Relaxed surfaces of Ba11Ti8O28 (Pmmm)

Miller indices refer to the conventional cell with roughly a = 5.6 Å, b = 5.6 Å, c = 21.2 Å. A slab's termination, or an adsorbate's site, needn't be the most stable one. Unless it was free, the lattice is the bulk crystal's, which may come from another functional.

A (001) slab (22 Ba, 56 O and 16 Ti atoms), relaxed in r2SCAN+rVV10+U with the first 72 atoms held:
94
Lattice="5.5942 0 0 0 11.2877 0 0 0 37.1792" pbc="T T F"
Ti 2.797 2.822 12.51
Ti 2.797 8.466 12.51
Ti 0 0 12.592
O 1.38 1.409 12.556
O 4.215 1.409 12.556
O 1.38 4.235 12.556
O 4.215 4.235 12.556
Ti 0 5.644 12.592
O 1.38 7.052 12.556
O 4.215 7.052 12.556
O 1.38 9.879 12.556
O 4.215 9.879 12.556
O 0 0 14.559
Ba 2.797 0 14.594
Ba 0 2.822 14.613
O 2.797 2.822 14.631
O 0 5.644 14.559
Ba 2.797 5.644 14.594
Ba 0 8.466 14.613
O 2.797 8.466 14.631
Ti 0 0 16.603
O 1.392 1.403 16.588
O 4.202 1.403 16.588
Ti 2.797 2.822 16.572
O 1.392 4.24 16.588
O 4.202 4.24 16.588
Ti 0 5.644 16.603
O 1.392 7.047 16.588
O 4.202 7.047 16.588
Ti 2.797 8.466 16.572
O 1.392 9.884 16.588
O 4.202 9.884 16.588
O 0 0 18.59
Ba 2.797 0 18.59
Ba 0 2.822 18.59
O 2.797 2.822 18.59
O 0 5.644 18.59
Ba 2.797 5.644 18.59
Ba 0 8.466 18.59
O 2.797 8.466 18.59
Ti 0 0 20.576
O 1.392 1.403 20.592
O 4.202 1.403 20.592
Ti 2.797 2.822 20.608
O 1.392 4.24 20.592
O 4.202 4.24 20.592
Ti 0 5.644 20.576
O 1.392 7.047 20.592
O 4.202 7.047 20.592
Ti 2.797 8.466 20.608
O 1.392 9.884 20.592
O 4.202 9.884 20.592
O 2.797 2.822 22.548
O 2.797 8.466 22.548
O 0 0 22.62
Ba 2.797 0 22.585
Ba 0 2.822 22.567
O 0 5.644 22.62
Ba 2.797 5.644 22.585
Ba 0 8.466 22.567
Ti 0 0 24.587
O 1.38 1.409 24.623
O 4.215 1.409 24.623
O 1.38 4.235 24.623
O 4.215 4.235 24.623
Ti 0 5.644 24.587
O 1.38 7.052 24.623
O 4.215 7.052 24.623
O 1.38 9.879 24.623
O 4.215 9.879 24.623
Ti 2.797 2.822 24.669
Ti 2.797 8.466 24.669
O 2.797 4.896 7.989
Ba 0 5.644 7.97
O 2.797 6.392 7.989
O 0 5.644 10.408
Ba 2.797 5.644 10.547
O 0 0 10.629
Ba 2.797 0 10.659
Ba 0 2.753 10.681
O 2.797 2.766 10.674
Ba 0 8.534 10.681
O 2.797 8.521 10.674
Ba 0 2.89 26.498
O 2.797 2.877 26.506
Ba 2.797 5.644 26.52
Ba 0 8.397 26.498
O 2.797 8.41 26.506
Ba 2.797 0 26.632
O 0 5.644 26.551
O 0 0 26.771
Ba 0 0 29.209
O 2.797 0.748 29.19
O 2.797 10.54 29.19

A (001) slab (11 Ba, 28 O and 8 Ti atoms), relaxed in r2SCAN+rVV10+U with the first 26 atoms held:
47
Lattice="5.5942 0 0 0 5.6438 0 0 0 34.5887" pbc="T T F"
Ti 0 0 14.013
O 1.392 1.403 13.997
O 4.202 1.403 13.997
Ti 2.797 2.822 13.981
O 1.392 4.24 13.997
O 4.202 4.24 13.997
O 0 0 15.999
Ba 2.797 0 15.999
Ba 0 2.822 15.999
O 2.797 2.822 15.999
Ti 0 0 17.986
O 1.392 1.403 18.001
O 4.202 1.403 18.001
Ti 2.797 2.822 18.017
O 1.392 4.24 18.001
O 4.202 4.24 18.001
O 0 0 20.029
Ba 2.797 0 19.995
Ba 0 2.822 19.976
O 2.797 2.822 19.958
Ti 0 0 21.996
O 1.38 1.409 22.032
O 4.215 1.409 22.032
O 1.38 4.235 22.032
O 4.215 4.235 22.032
Ti 2.797 2.822 22.079
O 0 0 8.048
O 2.797 2.822 8.041
Ba 2.797 0 8.084
Ba 0 2.822 8.084
Ti 2.797 2.822 9.941
Ti 0 0 9.964
O 1.401 1.414 9.968
O 4.193 1.414 9.968
O 1.401 4.23 9.968
O 4.193 4.23 9.968
O 0 0 11.996
Ba 2.797 0 12.025
Ba 0 2.822 12.024
O 2.797 2.822 12.021
Ba 0 2.822 23.884
O 2.797 2.822 23.885
Ba 2.797 0 24.053
O 0 0 24.185
Ba 0 0 26.643
O 2.797 0.747 26.601
O 2.797 4.897 26.601

A (111) slab (33 Ba, 84 O and 24 Ti atoms), relaxed in r2SCAN+rVV10+U with the first 51 atoms held:
141
Lattice="7.9466 0 0 3.9382 21.7452 0 0 0 27.5383" pbc="T T F"
O 4.043 6.316 11.672
O 8.017 6.511 11.709
O 4.025 17.964 11.806
O 8 17.96 11.826
Ba 8.017 9.058 12.182
Ba 6.013 19.93 12.182
Ba 9.986 19.93 12.182
O 0.087 0.155 12.538
O 4.062 0.152 12.557
O 8.017 11.605 12.655
O 4.043 11.8 12.691
Ba 2.074 2.095 12.908
Ba 6.048 2.114 12.912
Ti 4.043 13.59 13.024
O 6.045 13.638 13.021
O 9.988 13.634 13.044
Ti 8.017 13.671 13.039
O 4.049 4.114 13.299
O 8.046 4.12 13.269
O 8.017 15.605 13.399
O 4.043 15.676 13.412
Ba 2.074 5.924 13.62
O 5.517 8.791 13.618
Ba 6.048 6.088 13.65
Ti 4.043 17.583 13.766
O 6.04 17.599 13.77
Ti 8.017 17.614 13.772
O 9.993 17.599 13.768
O 4.043 19.567 14.135
O 8.017 19.567 14.135
O 6.04 21.536 14.501
Ti 8.017 21.52 14.498
O 9.993 21.536 14.5
Ti 4.043 21.551 14.504
Ba 6.048 11.302 14.619
Ba 10.021 11.465 14.65
O 6.578 8.599 14.652
O 8.052 1.714 14.858
O 4.079 1.785 14.871
O 4.049 13.27 15.001
O 8.046 13.276 14.971
Ti 4.079 3.719 15.231
O 2.107 3.756 15.226
O 6.05 3.752 15.249
Ti 8.052 3.799 15.246
Ba 6.048 15.276 15.358
Ba 10.021 15.294 15.361
O 8.052 5.59 15.578
O 4.079 5.785 15.615
O 4.062 17.234 15.732
O 8.034 17.238 15.712
Ba 9.629 11.152 7.863
O 7.986 18.916 7.961
Ba 6.088 20.681 8.357
Ba 9.891 20.669 8.36
O 4.055 0.876 8.647
O 8.032 0.928 8.66
O 7.985 12.557 8.692
O 3.748 12.492 8.803
Ba 2.091 2.806 9.08
Ba 6.021 2.788 9.072
O 5.886 14.319 9.121
O 9.905 14.457 9.061
Ti 4.049 14.321 9.247
Ti 8.098 14.401 9.228
O 4.085 4.87 9.366
O 8.003 4.94 9.405
O 7.923 16.327 9.423
O 8.31 9.116 9.46
O 3.994 16.365 9.499
Ti 7.98 18.214 9.579
O 5.918 18.405 9.742
O 10.047 18.393 9.745
Ba 6.064 6.564 9.84
Ba 2.022 6.672 9.819
O 9.654 9.467 10.03
Ti 4.017 18.148 9.984
O 4.013 20.303 10.032
O 7.989 20.362 10.212
Ti 0.083 0.462 10.5
O 2.058 0.535 10.55
O 6.053 0.536 10.55
Ti 4.057 0.486 10.569
Ba 6.038 12.125 10.567
O 4.052 2.496 10.906
O 8.029 2.542 10.897
Ba 10.039 12.117 10.931
O 8.017 13.988 11.029
O 3.995 14.03 11.058
Ti 8.028 4.409 11.322
O 2.05 4.469 11.29
Ti 4.056 4.482 11.315
O 6.056 4.464 11.295
Ba 6.065 16.039 11.448
Ba 9.939 16.068 11.456
Ba 4.273 8.308 15.971
Ba 6.082 19.173 16.173
Ba 9.958 19.176 16.179
O 4.053 21.128 16.446
O 4.029 10.923 16.473
O 8.021 21.152 16.453
O 8.085 10.957 16.608
Ba 2.076 1.377 16.868
Ba 6.055 1.371 16.875
O 6.035 12.84 16.952
Ti 8.038 12.844 17.045
Ti 4.066 12.901 17.043
O 10.046 12.877 16.959
O 8.059 3.278 17.141
O 4.074 3.333 17.162
O 8.035 14.766 17.317
O 4.074 14.82 17.512
Ti 4.064 17.025 17.574
Ba 6.038 5.264 17.806
Ba 2.14 5.402 17.85
O 5.983 16.74 17.77
O 10.106 16.736 17.771
Ti 8.032 16.984 17.981
O 2.926 8.086 18.094
O 4.082 18.747 18.054
O 8.055 18.808 18.114
Ti 3.969 20.893 18.314
Ti 7.933 20.876 18.334
Ba 5.998 10.639 18.426
O 6.098 20.727 18.399
O 10.084 20.724 18.397
O 4.227 8.682 18.487
Ba 2.172 10.562 18.455
O 4.121 0.884 18.797
O 8.095 0.884 18.769
O 4.095 12.37 18.853
O 8.012 12.496 18.908
Ti 4.017 2.997 19.034
Ti 8.022 3.037 19.007
O 2.124 2.893 19.09
O 6.126 2.898 19.06
Ba 6.148 14.526 19.184
Ba 9.925 14.518 19.177
O 8.068 4.78 19.339
O 4.121 4.704 19.437
O 8.042 16.232 19.586

A (111) slab (33 Ba, 84 O and 24 Ti atoms), relaxed in r2SCAN+rVV10+U with the first 57 atoms held:
141
Lattice="7.9466 0 0 3.9382 21.7452 0 0 0 28.4777" pbc="T T F"
O 4.043 2.44 12.045
O 8.017 2.511 12.058
O 4.037 14.001 12.158
O 7.988 13.996 12.187
Ti 8.017 4.444 12.418
O 2.042 4.478 12.436
Ti 4.043 4.525 12.432
O 6.045 4.482 12.413
Ba 6.013 16.02 12.548
Ba 9.986 16.002 12.545
O 4.043 6.316 12.765
O 8.017 6.511 12.802
O 4.025 17.964 12.899
O 8 17.96 12.919
Ba 8.017 9.058 13.275
Ba 6.013 19.93 13.275
Ba 9.986 19.93 13.275
O 0.087 0.155 13.631
O 4.062 0.152 13.65
O 8.017 11.605 13.748
O 4.043 11.8 13.784
Ba 2.074 2.095 14.002
Ba 6.048 2.114 14.005
Ti 4.043 13.59 14.117
O 6.045 13.638 14.114
O 9.988 13.634 14.137
Ti 8.017 13.671 14.132
O 4.049 4.114 14.392
O 8.046 4.12 14.362
O 8.017 15.605 14.492
O 4.043 15.676 14.505
Ba 2.074 5.924 14.713
Ba 6.048 6.088 14.743
O 5.517 8.791 14.711
Ti 4.043 17.583 14.859
O 6.04 17.599 14.863
Ti 8.017 17.614 14.865
O 9.993 17.599 14.861
O 4.043 19.567 15.228
O 8.017 19.567 15.228
O 6.04 21.536 15.594
Ti 8.017 21.52 15.591
O 9.993 21.536 15.593
Ti 4.043 21.551 15.597
O 6.578 8.599 15.745
Ba 6.048 11.302 15.712
Ba 10.021 11.465 15.743
O 8.052 1.714 15.951
O 4.079 1.785 15.964
O 4.049 13.27 16.094
O 8.046 13.276 16.064
Ti 4.079 3.719 16.324
O 2.107 3.756 16.319
O 6.05 3.752 16.342
Ti 8.052 3.799 16.339
Ba 6.048 15.276 16.451
Ba 10.021 15.294 16.454
Ba 9.939 13.176 7.986
Ba 6.01 12.956 8.108
O 7.979 14.804 8.248
O 4.039 14.706 8.262
Ba 6.018 16.807 8.712
Ba 9.971 16.853 8.727
O 4.022 18.669 9.025
O 7.999 18.676 9.02
Ba 3.015 9.843 9.279
Ba 6.017 20.716 9.44
Ba 9.973 20.72 9.444
O 4.209 8.035 9.634
O 4.014 12.363 9.727
O 8.013 12.555 9.728
O 4.056 0.856 9.761
O 8.03 0.883 9.776
Ba 2.071 2.9 10.176
Ba 6.029 2.885 10.178
Ti 4.012 14.445 10.215
O 6.003 14.375 10.211
Ti 7.984 14.42 10.209
O 9.993 14.416 10.188
O 4.058 4.711 10.501
O 8.028 4.779 10.506
O 4.031 16.319 10.527
O 7.992 16.355 10.551
Ba 5.938 6.661 10.813
O 8.833 9.327 10.775
Ba 2.156 6.72 10.893
O 6.007 18.327 10.912
O 9.989 18.321 10.914
Ti 4.026 18.416 10.928
Ti 7.993 18.397 10.925
O 4.022 20.287 11.264
O 7.996 20.268 11.273
O 2.061 0.516 11.645
O 6.049 0.518 11.646
Ti 4.055 0.601 11.66
Ti 8.029 0.585 11.658
O 2.089 9.353 11.67
Ba 5.992 12.124 11.883
Ba 9.943 12.096 11.865
O 4.062 5.539 16.675
O 8.088 5.572 16.758
O 4.055 17.238 16.799
O 8.031 17.229 16.785
Ba 5.996 19.157 17.255
Ba 10.02 19.174 17.255
O 8.03 21.126 17.538
O 4.054 21.15 17.555
O 7.94 11.131 17.683
O 4.193 11.174 17.738
Ba 2.078 1.329 17.928
Ti 7.935 12.899 17.93
Ba 6.112 1.343 17.957
Ti 3.985 13.025 17.952
O 10.066 12.968 17.971
O 6.111 13.068 18.049
O 8.083 3.226 18.292
O 4.062 3.33 18.374
Ba 5.517 9.206 18.353
O 4.087 14.953 18.397
O 8.104 14.99 18.4
Ti 7.95 16.788 18.639
Ba 6.085 5.205 18.719
Ba 2.217 5.505 18.677
Ti 3.963 16.909 18.671
O 6.135 16.869 18.75
O 3.392 7.882 18.805
O 10.089 16.89 18.752
O 4.106 18.783 19.132
O 8.079 18.835 19.141
O 4.402 7.052 19.353
Ti 7.94 20.641 19.359
Ti 3.966 20.841 19.426
O 6.126 20.755 19.5
O 10.088 20.761 19.499
O 4.132 0.897 19.856
O 8.096 0.919 19.89
Ti 4.103 2.641 20.105
Ti 8.251 3.07 20.147
O 2.203 3.05 20.367
O 5.832 3.103 20.404
O 8.072 4.774 20.409

A (112) slab (33 Ba, 84 O and 24 Ti atoms), relaxed in r2SCAN+rVV10+U with the first 59 atoms held:
141
Lattice="7.9466 0 0 -0.0702 22.8082 0 0 0 28.7534" pbc="T T F"
O 4.008 22.433 12.057
Ti 0.07 11.65 12.287
O 2.042 11.612 12.286
Ti 4.043 11.573 12.259
O 6.045 11.62 12.264
Ba 2.039 17.963 12.515
Ba 6.013 17.963 12.515
O 2.107 1.507 12.743
Ti 4.079 1.469 12.742
Ti 0.105 1.546 12.771
O 6.05 1.499 12.765
O 6.578 6.376 13.008
O 0.07 13.494 12.973
O 4.043 13.561 12.998
O 0.053 19.837 13.221
O 4.025 19.844 13.203
O 0.105 3.253 13.405
Ba 6.048 9.045 13.438
O 4.079 3.439 13.474
Ba 2.074 9.201 13.496
Ti 0.07 15.409 13.685
O 2.047 15.395 13.679
Ti 4.043 15.38 13.674
O 6.04 15.394 13.68
Ba 2.039 21.709 13.907
Ba 6.013 21.691 13.9
O 0.099 10.929 14.123
O 4.049 10.919 14.151
Ba 4.079 5.867 14.377
O 0.07 17.271 14.377
O 4.043 17.271 14.377
O 0.111 0.805 14.631
O 4.108 0.816 14.602
Ba 6.048 12.834 14.847
Ba 2.074 12.851 14.853
Ti 0.07 19.133 15.069
O 2.047 19.148 15.074
O 6.04 19.148 15.075
Ti 4.043 19.163 15.08
Ba 6.083 2.534 15.257
Ba 2.109 2.689 15.315
O 4.079 8.295 15.279
O 0.105 8.482 15.348
O 0.087 14.706 15.532
O 4.062 14.699 15.551
O 1.579 5.358 15.746
O 0.07 21.049 15.781
O 4.043 20.982 15.756
Ti 0.105 10.189 15.983
O 2.107 10.236 15.988
O 6.05 10.228 16.01
Ti 4.079 10.265 16.011
Ba 2.074 16.579 16.239
Ba 6.048 16.579 16.239
Ti 0.14 0.085 16.466
O 2.112 0.114 16.49
O 6.115 0.122 16.468
Ti 4.114 0.162 16.495
O 4.079 12.109 16.697
O 4.112 11.353 7.993
O 6.508 12.776 8.145
O 4.034 17.72 8.144
O 1.952 12.915 8.343
Ti 3.805 13.003 8.561
Ti 0.12 13.329 8.744
Ba 2.129 19.411 8.877
Ba 5.933 19.434 8.873
O 4.091 14.871 9.057
O 0.019 15.026 9.24
O 0.051 21.224 9.492
O 4.023 21.227 9.51
Ti 4.077 16.749 9.592
Ba 5.983 10.728 9.655
Ba 2.109 10.529 9.773
O 1.967 16.839 9.835
O 6.064 16.87 9.847
Ti 0.076 16.784 10.106
Ba 2.122 0.302 10.265
Ba 6.049 0.338 10.272
O 0.112 12.363 10.331
O 3.996 12.457 10.358
O 0.051 18.632 10.419
O 0.436 5.445 10.466
Ba 7.271 7.306 10.618
O 4.02 18.712 10.632
O 0.119 2.055 10.912
O 4.097 2.144 10.918
Ba 5.923 14.327 11.131
Ba 2.136 14.337 11.178
O 2.027 20.529 11.304
Ti 4.024 20.515 11.317
O 6.016 20.53 11.304
Ti 0.049 20.651 11.283
O 0.114 9.833 11.42
O 4.026 9.924 11.414
Ba 2.042 3.879 11.522
Ba 6.232 3.987 11.659
O 0.061 16.107 11.804
O 4.039 16.05 11.787
O 0.042 22.352 12.004
O 5.358 6.612 12.13
O 2.841 5.082 16.534
O 0.109 12.243 16.813
O 0.08 18.417 16.903
O 4.051 18.45 16.935
O 0.123 1.88 17.1
O 4.122 1.826 17.196
Ba 1.908 7.652 17.164
Ti 0.092 14.114 17.283
Ba 6.135 7.853 17.398
O 2.019 13.965 17.48
O 6.146 13.968 17.489
Ba 5.999 20.292 17.631
Ti 4.044 14.112 17.724
Ba 2.1 20.308 17.659
O 4.061 9.641 17.814
O 0.085 9.732 17.795
O 0.124 15.886 18.079
O 7.898 6.539 18.225
O 4.091 15.929 18.166
Ba 0.778 4.361 18.394
O 0.052 22.139 18.416
O 4.065 22.053 18.357
Ba 2.167 11.419 18.457
Ba 5.978 11.484 18.457
Ti -0.012 17.684 18.627
Ti 3.933 17.823 18.722
O 2.108 17.734 18.753
O 6.138 17.721 18.759
Ba 2.135 1.106 19.231
Ba 6.137 1.332 19.197
O 4.064 13.127 19.172
O 0.115 19.484 19.446
O 4.07 19.503 19.541
Ti 0.075 21.169 20.006
O 0.303 2.482 20.145
O 7.122 3.425 20.061
Ti 4.228 21.517 20.154
O 6.133 21.469 20.347
O 1.795 21.521 20.401
O 4.092 0.296 20.795
